Relaxed crystal structures

PtO2 (Fd-3m), relaxed in r2SCAN:
{"group": "Fd-3m", "origin": 2, "cell": {"a": 8.745}, "sites": [["Pt", "16d", 0.5, 0.5, 0.5], ["O", "32e", 0.2694, 0.2694, 0.2694]]}

PtO2 (Pnma), relaxed in r2SCAN:
{"group": "Pbnm", "cell": {"a": 4.573, "b": 9.492, "c": 3.122}, "sites": [["Pt", "4c", 0.0931, 0.1335, 0.25], ["O", "4c", 0.4621, 0.2491, 0.25], ["O", "4c", 0.7688, 0.9875, 0.25]]}

PtO2 (C2/m), relaxed in r2SCAN:
{"group": "I2/m", "cell": {"a": 10.631, "b": 3.125, "c": 9.423, "beta": 91.52}, "sites": [["Pt", "4i", 0.3594, 0, 0.3217], ["Pt", "4i", 0.8397, 0, 0.1559], ["O", "4i", 0.1685, 0, 0.3146], ["O", "4i", 0.5468, 0, 0.2991], ["O", "4i", 0.8845, 0, 0.9513], ["O", "4i", 0.783, 0, 0.3608]]}

PtO2 (C2/m), relaxed in r2SCAN:
{"group": "C2/m", "cell": {"a": 14.176, "b": 3.132, "c": 4.535, "beta": 96.98}, "sites": [["Pt", "2a", 0, 0, 0], ["Pt", "4i", 0.6597, 0, 0.5557], ["O", "4i", 0.5783, 0, 0.8898], ["O", "4i", 0.0824, 0, 0.3919], ["O", "4i", 0.7595, 0, 0.2711]]}
